Relaxed structures: Fm-3m TiC(100) on P-3m1 Mg3Sb2(10-11)

12 cells of TiC(100) on 3 of Mg3Sb2(10-11), with [001] along [2-1-1-3]; the film is strained by +2.9% and −2.7% in the plane and +0.1% along its normal. The learned potential PET-MAD placed the film on the substrate, for up to three pairs of terminations. DFT then relaxed up to 6 Å on each side of the interface, with the rest of the substrate held and the rest of the film rigid, and the same atoms of each slab alone.

The interface (72 C, 63 Mg, 42 Sb and 72 Ti atoms), relaxed in r2SCAN+rVV10:
249
Lattice="2.2795 8.2143 0 -13.6772 0 0 0 0 50.4" pbc="T T F"
Mg -9.121 1.534 7.407
Mg -4.562 1.534 7.407
Mg -0.003 1.534 7.407
Sb -11.401 3.074 7.776
Sb -6.842 3.074 7.776
Sb -2.283 3.074 7.776
Sb -11.401 7.112 8.418
Sb -6.842 7.112 8.418
Sb -2.283 7.112 8.418
Mg -9.119 5.121 8.461
Mg -4.56 5.121 8.461
Mg -0.001 5.121 8.461
Mg -11.402 0.375 9.256
Mg -6.842 0.375 9.256
Mg -2.283 0.375 9.256
Mg -11.396 3.335 10.607
Mg -6.837 3.335 10.607
Mg -2.277 3.335 10.607
Sb -9.12 4.881 11.333
Sb -4.561 4.881 11.333
Sb -0.001 4.881 11.333
Mg -11.394 6.996 11.541
Mg -6.835 6.996 11.541
Mg -2.276 6.996 11.541
Sb -11.398 0.794 12.039
Sb -6.839 0.794 12.039
Sb -2.28 0.794 12.039
Mg -9.118 2.308 12.71
Mg -4.559 2.308 12.71
Mg 0 2.308 12.71
Mg -9.118 5.255 14.096
Mg -4.559 5.255 14.096
Mg 0 5.255 14.096
Sb -11.398 6.769 14.767
Sb -6.839 6.769 14.767
Sb -2.28 6.769 14.767
Mg -11.398 0.623 15.134
Mg -6.839 0.623 15.134
Mg -2.28 0.623 15.134
Sb -9.118 2.692 15.501
Sb -4.559 2.692 15.501
Sb 0 2.692 15.501
Mg -11.398 4.206 16.172
Mg -6.839 4.206 16.172
Mg -2.28 4.206 16.172
Mg -11.398 7.153 17.559
Mg -6.839 7.153 17.559
Mg -2.28 7.153 17.559
Sb -11.398 0.453 18.23
Sb -6.839 0.453 18.23
Sb -2.28 0.453 18.23
Mg -9.118 2.521 18.597
Mg -4.559 2.521 18.597
Mg 0 2.521 18.597
Sb -11.398 4.589 18.964
Sb -6.839 4.589 18.964
Sb -2.28 4.589 18.964
Mg -9.118 6.104 19.634
Mg -4.559 6.104 19.634
Mg 0 6.104 19.634
Mg -11.398 0.836 21.021
Mg -6.839 0.836 21.021
Mg -2.28 0.836 21.021
Sb -9.118 2.35 21.692
Sb -4.559 2.35 21.692
Sb 0 2.35 21.692
Mg -11.398 4.419 22.059
Mg -6.839 4.419 22.059
Mg -2.28 4.419 22.059
Sb -9.118 6.487 22.426
Sb -4.559 6.487 22.426
Sb 0 6.487 22.426
Mg -11.398 8.002 23.097
Mg -6.839 8.002 23.097
Mg -2.28 8.002 23.097
Mg -9.118 2.734 24.483
Mg -4.559 2.734 24.483
Mg 0 2.734 24.483
Sb -11.409 4.24 25.067
Sb -2.267 4.267 25.06
Sb -6.849 4.17 25.524
Mg -0.068 6.355 25.548
Mg -4.52 6.304 25.565
Mg -9.079 6.277 25.737
Sb -0.057 0.134 25.805
Sb -9.039 0.112 25.883
Sb -4.55 0.178 25.884
Mg -11.366 1.575 26.285
Mg -2.313 1.727 26.437
Mg -6.812 1.583 26.741
Mg -11.477 4.65 27.802
Mg -2.187 4.702 27.818
Mg -6.878 5.201 28.215
Mg 2.078 8.05 28.635
Sb -4.378 6.357 28.65
Sb -9.335 6.317 28.87
Sb -11.399 1.856 28.98
Sb 0.019 5.939 29.04
Sb -2.4 1.912 29.22
Mg -2.217 7.845 29.787
Mg -9.085 0.586 29.854
Sb -6.9 2.589 29.983
Mg 0.052 3.094 29.957
Mg -4.176 3.896 29.995
Mg -9.823 3.882 30.063
C -2.651 7.902 32.037
C -9.142 1.016 32.118
C 0.338 2.491 32.139
C -10.62 3.841 32.147
Ti -11.236 1.757 32.206
C -6.489 2.431 32.189
C -3.843 3.82 32.153
C -1.165 5.163 32.232
C -5.363 6.545 32.242
C 1.515 6.587 32.242
C -9.531 7.937 32.232
Ti -7.052 0.347 32.278
Ti -0.212 0.397 32.338
C -2.287 1.036 32.28
Ti -4.341 1.719 32.281
Ti -1.741 3.124 32.3
Ti -5.948 4.534 32.34
Ti 0.92 4.558 32.31
C -7.997 5.172 32.258
Ti -10.081 5.91 32.293
Ti -3.26 5.863 32.28
Ti -7.437 7.2 32.343
Ti -0.546 7.212 32.311
Ti -8.557 3.124 32.375
C -7.039 0.384 34.346
C -11.225 1.771 34.343
C -4.393 1.751 34.344
C -0.202 0.405 34.383
Ti -9.146 1.067 34.408
Ti -2.294 1.077 34.412
Ti -6.468 2.424 34.407
Ti 0.369 2.457 34.397
C -8.564 3.114 34.387
C -1.736 3.131 34.373
Ti -10.664 3.814 34.395
Ti -3.821 3.811 34.402
C -5.905 4.487 34.378
C 0.942 4.503 34.366
Ti -8.01 5.188 34.431
Ti -1.166 5.187 34.406
C -10.085 5.873 34.383
C -3.249 5.869 34.353
Ti -5.331 6.55 34.415
Ti 1.513 6.552 34.422
C -7.431 7.238 34.386
C -0.597 7.23 34.382
Ti -9.518 7.937 34.404
Ti -2.667 7.909 34.414
C -9.135 1.071 36.528
C -2.301 1.076 36.544
Ti -11.226 1.765 36.544
C -6.477 2.438 36.529
C 0.364 2.45 36.53
Ti -1.727 3.132 36.547
C -10.653 3.813 36.533
C -3.82 3.812 36.528
C -7.997 5.177 36.543
C -1.158 5.18 36.541
Ti -10.087 5.867 36.548
C -5.335 6.549 36.54
C 1.503 6.555 36.541
Ti -0.584 7.235 36.55
C -9.516 7.927 36.541
C -2.68 7.92 36.521
Ti -7.044 0.388 36.552
Ti -0.204 0.394 36.553
Ti -4.384 1.756 36.553
Ti -8.567 3.125 36.56
Ti -5.905 4.493 36.552
Ti 0.93 4.497 36.553
Ti -3.25 5.864 36.552
Ti -7.425 7.239 36.553
C -7.045 0.389 38.709
C -0.207 0.389 38.709
Ti -9.137 1.075 38.701
Ti -2.298 1.075 38.701
C -11.224 1.758 38.709
C -4.386 1.758 38.709
Ti -6.477 2.444 38.701
Ti 0.361 2.444 38.701
C -8.565 3.127 38.709
C -1.726 3.127 38.709
Ti -10.657 3.813 38.701
Ti -3.818 3.813 38.701
C -5.905 4.496 38.709
C 0.933 4.496 38.709
Ti -7.997 5.182 38.701
Ti -1.159 5.182 38.701
C -10.085 5.865 38.709
C -3.246 5.865 38.709
Ti -5.338 6.551 38.701
Ti 1.501 6.551 38.701
C -7.425 7.234 38.709
C -0.587 7.234 38.709
Ti -9.517 7.921 38.701
Ti -2.678 7.921 38.701
Ti -7.047 0.39 40.844
Ti -0.208 0.39 40.844
Ti -11.226 1.759 40.844
Ti -4.387 1.759 40.844
Ti -8.566 3.128 40.844
Ti -1.728 3.128 40.844
Ti -5.907 4.497 40.844
Ti 0.932 4.497 40.844
Ti -10.086 5.866 40.844
Ti -3.248 5.866 40.844
Ti -7.427 7.235 40.844
Ti -0.588 7.235 40.844
C -9.137 1.074 40.861
C -2.298 1.074 40.861
C -6.477 2.443 40.861
C 0.361 2.443 40.861
C -10.656 3.812 40.861
C -3.818 3.812 40.861
C -7.997 5.181 40.861
C -1.158 5.181 40.861
C -5.338 6.55 40.861
C 1.501 6.55 40.861
C -9.517 7.919 40.861
C -2.678 7.919 40.861
Ti -9.136 1.073 42.933
Ti -2.298 1.073 42.933
Ti -6.477 2.442 42.933
Ti 0.362 2.442 42.933
Ti -10.656 3.811 42.933
Ti -3.817 3.811 42.933
Ti -7.997 5.18 42.933
Ti -1.158 5.18 42.933
Ti -5.337 6.549 42.933
Ti 1.502 6.549 42.933
Ti -9.516 7.918 42.933
Ti -2.678 7.918 42.933
C -7.047 0.39 43.033
C -0.208 0.39 43.033
C -11.226 1.759 43.033
C -4.388 1.759 43.033
C -8.567 3.128 43.033
C -1.728 3.128 43.033
C -5.907 4.497 43.033
C 0.931 4.497 43.033
C -10.086 5.866 43.033
C -3.248 5.866 43.033
C -7.427 7.236 43.033
C -0.588 7.236 43.033

The strained slab of Fm-3m TiC(100) alone (72 C and 72 Ti atoms), relaxed in r2SCAN+rVV10:
144
Lattice="2.2795 8.2143 0 -13.6772 0 0 0 0 24" pbc="T T F"
C -9.13 1.078 6.583
C -2.291 1.078 6.583
C -6.47 2.447 6.583
C 0.368 2.447 6.583
C -10.649 3.816 6.583
C -3.811 3.816 6.583
C -7.99 5.185 6.583
C -1.151 5.185 6.583
C -5.331 6.554 6.583
C 1.508 6.554 6.583
C -9.51 7.923 6.583
C -2.671 7.923 6.583
Ti -7.039 0.393 6.68
Ti -0.2 0.393 6.68
Ti -11.218 1.762 6.68
Ti -4.379 1.762 6.68
Ti -8.558 3.131 6.68
Ti -1.72 3.131 6.68
Ti -5.899 4.5 6.68
Ti 0.939 4.5 6.68
Ti -10.078 5.869 6.68
Ti -3.24 5.869 6.68
Ti -7.419 7.238 6.68
Ti -0.58 7.238 6.68
C -7.039 0.393 8.752
C -0.201 0.393 8.752
Ti -9.129 1.078 8.781
Ti -2.29 1.078 8.781
C -11.218 1.762 8.752
C -4.38 1.762 8.752
Ti -6.469 2.447 8.781
Ti 0.369 2.447 8.781
C -8.559 3.131 8.752
C -1.72 3.131 8.752
Ti -10.649 3.816 8.781
Ti -3.81 3.816 8.781
C -5.899 4.5 8.752
C 0.939 4.5 8.752
Ti -7.989 5.185 8.781
Ti -1.151 5.185 8.781
C -10.079 5.869 8.752
C -3.24 5.869 8.752
Ti -5.33 6.554 8.781
Ti 1.509 6.554 8.781
C -7.419 7.238 8.752
C -0.581 7.238 8.752
Ti -9.509 7.923 8.781
Ti -2.67 7.923 8.781
Ti -7.039 0.393 10.926
Ti -0.2 0.393 10.926
C -9.129 1.077 10.912
C -2.29 1.077 10.912
Ti -11.218 1.762 10.926
Ti -4.38 1.762 10.926
C -6.47 2.446 10.912
C 0.369 2.447 10.912
Ti -8.559 3.131 10.926
Ti -1.72 3.131 10.926
C -10.649 3.816 10.912
C -3.81 3.816 10.912
Ti -5.899 4.5 10.926
Ti 0.939 4.5 10.926
C -7.989 5.185 10.912
C -1.151 5.185 10.912
Ti -10.078 5.869 10.926
Ti -3.24 5.869 10.926
C -5.33 6.554 10.912
C 1.509 6.554 10.912
Ti -7.419 7.238 10.926
Ti -0.58 7.238 10.926
C -9.509 7.923 10.912
C -2.67 7.923 10.912
C -7.038 0.392 13.086
C -0.199 0.392 13.086
Ti -9.129 1.078 13.078
Ti -2.291 1.078 13.078
C -11.217 1.761 13.086
C -4.378 1.761 13.086
Ti -6.47 2.447 13.078
Ti 0.369 2.447 13.078
C -8.557 3.13 13.086
C -1.719 3.13 13.086
Ti -10.649 3.816 13.078
Ti -3.811 3.816 13.078
C -5.898 4.499 13.086
C 0.941 4.499 13.086
Ti -7.99 5.185 13.078
Ti -1.151 5.185 13.078
C -10.077 5.868 13.086
C -3.238 5.868 13.086
Ti -5.33 6.554 13.078
Ti 1.508 6.554 13.078
C -7.418 7.237 13.086
C -0.579 7.237 13.086
Ti -9.509 7.923 13.078
Ti -2.671 7.923 13.078
Ti -7.039 0.393 15.221
Ti -0.201 0.393 15.221
C -9.129 1.077 15.238
C -2.291 1.077 15.238
Ti -11.218 1.762 15.221
Ti -4.38 1.762 15.221
C -6.47 2.446 15.238
C 0.369 2.446 15.238
Ti -8.559 3.131 15.221
Ti -1.72 3.131 15.221
C -10.649 3.815 15.238
C -3.81 3.815 15.238
Ti -5.899 4.5 15.221
Ti 0.939 4.5 15.221
C -7.989 5.184 15.238
C -1.151 5.184 15.238
Ti -10.079 5.869 15.221
Ti -3.24 5.869 15.221
C -5.33 6.553 15.238
C 1.509 6.553 15.238
Ti -7.419 7.238 15.221
Ti -0.581 7.238 15.221
C -9.509 7.922 15.238
C -2.671 7.922 15.238
Ti -9.129 1.076 17.31
Ti -2.29 1.076 17.31
Ti -6.469 2.445 17.31
Ti 0.369 2.445 17.31
Ti -10.648 3.814 17.31
Ti -3.81 3.814 17.31
Ti -7.989 5.183 17.31
Ti -1.15 5.183 17.31
Ti -5.33 6.552 17.31
Ti 1.509 6.552 17.31
Ti -9.509 7.921 17.31
Ti -2.67 7.921 17.31
C -7.04 0.393 17.41
C -0.201 0.393 17.41
C -11.219 1.762 17.41
C -4.38 1.762 17.41
C -8.559 3.131 17.41
C -1.721 3.131 17.41
C -5.9 4.5 17.41
C 0.939 4.5 17.41
C -10.079 5.869 17.41
C -3.24 5.869 17.41
C -7.419 7.238 17.41
C -0.581 7.238 17.41
